Relaxed crystal structures

MgIr2O6 (P321), relaxed in r2SCAN:
{"group": "P321", "cell": {"a": 8.621, "c": 4.274}, "sites": [["Mg", "1a", 0, 0, 0], ["Mg", "2d", "1/3", "2/3", 0.4977], ["Ir", "3e", 0.3414, 0, 0], ["Ir", "3f", 0.675, 0, 0.5], ["O", "6g", 0.1075, 0.561, 0.2504], ["O", "6g", 0.1092, 0.2262, 0.2436], ["O", "6g", 0.2169, 0.4406, 0.745]]}

La2TiIrO6 (P21/c), relaxed in r2SCAN:
{"group": "P2_1/n", "cell": {"a": 5.563, "b": 5.679, "c": 7.988, "beta": 90.94}, "sites": [["La", "4e", 0.9912, 0.0415, 0.2503], ["Ti", "2b", 0.5, 0, 0], ["Ir", "2c", 0, 0.5, 0], ["O", "4e", 0.0874, 0.4675, 0.2536], ["O", "4e", 0.7094, 0.2844, 0.056], ["O", "4e", 0.717, 0.2922, 0.4609]]}

Ba2IrTaO6 (Fm-3m), relaxed in PBEsol:
{"group": "Fm-3m", "cell": {"a": 8.059}, "sites": [["Ba", "8c", 0.25, 0.25, 0.25], ["Ta", "4b", 0.5, 0.5, 0.5], ["Ir", "4a", 0, 0, 0], ["O", "24e", 0.2536, 0, 0]]}

Ba8HfIr4Ta3O24 (Pm-3m), relaxed in r2SCAN:
{"group": "Pm-3m", "cell": {"a": 8.131}, "sites": [["Ba", "8g", 0.2491, 0.2491, 0.2491], ["Hf", "1a", 0, 0, 0], ["Ta", "3c", 0, 0.5, 0.5], ["Ir", "3d", 0.5, 0, 0], ["Ir", "1b", 0.5, 0.5, 0.5], ["O", "6e", 0.2523, 0, 0], ["O", "6f", 0.2446, 0.5, 0.5], ["O", "12h", 0.2544, 0.5, 0]]}

KSr7Ir4Ta4O24 (P-4), relaxed in r2SCAN:
{"group": "P-4", "cell": {"a": 7.943, "c": 7.984}, "sites": [["K", "1a", 0, 0, 0], ["Sr", "1b", 0, 0, 0.5], ["Sr", "1c", 0.5, 0.5, 0], ["Sr", "1d", 0.5, 0.5, 0.5], ["Sr", "2g", 0, 0.5, -0.0028], ["Sr", "2g", 0, 0.5, 0.495], ["Ir", "4h", 0.2503, 0.2503, 0.2502], ["Ta", "4h", 0.7512, 0.7516, 0.7516], ["O", "4h", 0.2511, 0.2502, 0.9967], ["O", "4h", 0.2554, 0.2567, 0.5029], ["O", "4h", 0.5034, 0.2811, 0.2456], ["O", "4h", 0.2201, 0.5028, 0.2462], ["O", "4h", 0.9963, 0.2267, 0.2621], ["O", "4h", 0.2829, 0.9962, 0.2568]]}

KBa4Sr3Ir4Ta4O24 (P-43m), relaxed in r2SCAN:
{"group": "P-43m", "cell": {"a": 8.036}, "sites": [["K", "1a", 0, 0, 0], ["Ba", "1b", 0.5, 0.5, 0.5], ["Ba", "3c", 0, 0.5, 0.5], ["Sr", "3d", 0.5, 0, 0], ["Ir", "4e", 0.2496, 0.2496, 0.2496], ["Ta", "4e", 0.7547, 0.7547, 0.7547], ["O", "12i", 0.2504, 0.2504, 0.9979], ["O", "12i", 0.2463, 0.2463, 0.505]]}

Ba4Sr3LaIr4Ta4O24 (P-43m), relaxed in r2SCAN:
{"group": "P-43m", "cell": {"a": 8.083}, "sites": [["La", "1a", 0, 0, 0], ["Ba", "1b", 0.5, 0.5, 0.5], ["Sr", "3c", 0, 0.5, 0.5], ["Ba", "3d", 0.5, 0, 0], ["Ir", "4e", 0.2497, 0.2497, 0.2497], ["Ta", "4e", 0.7494, 0.7494, 0.7494], ["O", "12i", 0.2447, 0.2447, 0.9953], ["O", "12i", 0.249, 0.249, 0.5062]]}

KBa12Sr3Ir8Ta8O48 (F-43m), relaxed in r2SCAN:
{"group": "F-43m", "cell": {"a": 16.153}, "sites": [["K", "4a", 0, 0, 0], ["Sr", "4b", 0.5, 0.5, 0.5], ["Sr", "4c", 0.25, 0.25, 0.25], ["Sr", "4d", 0.75, 0.75, 0.75], ["Ba", "24f", 0.2485, 0, 0], ["Ba", "24g", -0.0011, 0.25, 0.25], ["Ir", "16e", 0.125, 0.125, 0.125], ["Ir", "16e", 0.625, 0.625, 0.625], ["Ta", "16e", 0.3751, 0.3751, 0.3751], ["Ta", "16e", 0.8756, 0.8756, 0.8756], ["O", "48h", 0.1263, 0.1263, 0.9976], ["O", "48h", 0.1261, 0.1261, 0.2521], ["O", "48h", 0.6238, 0.6238, 0.4978], ["O", "48h", 0.6266, 0.6266, 0.7518]]}

KBa12Sr3Ir8Ta8O48 (F-43m), relaxed in PBEsol:
{"group": "F-43m", "cell": {"a": 16.049}, "sites": [["K", "4a", 0, 0, 0], ["Sr", "4b", 0.5, 0.5, 0.5], ["Sr", "4c", 0.25, 0.25, 0.25], ["Sr", "4d", 0.75, 0.75, 0.75], ["Ba", "24f", 0.2485, 0, 0], ["Ba", "24g", -0.0011, 0.25, 0.25], ["Ir", "16e", 0.125, 0.125, 0.125], ["Ir", "16e", 0.625, 0.625, 0.625], ["Ta", "16e", 0.3751, 0.3751, 0.3751], ["Ta", "16e", 0.8756, 0.8756, 0.8756], ["O", "48h", 0.1264, 0.1264, 0.9983], ["O", "48h", 0.1261, 0.1261, 0.2516], ["O", "48h", 0.6238, 0.6238, 0.4984], ["O", "48h", 0.6265, 0.6265, 0.7513]]}
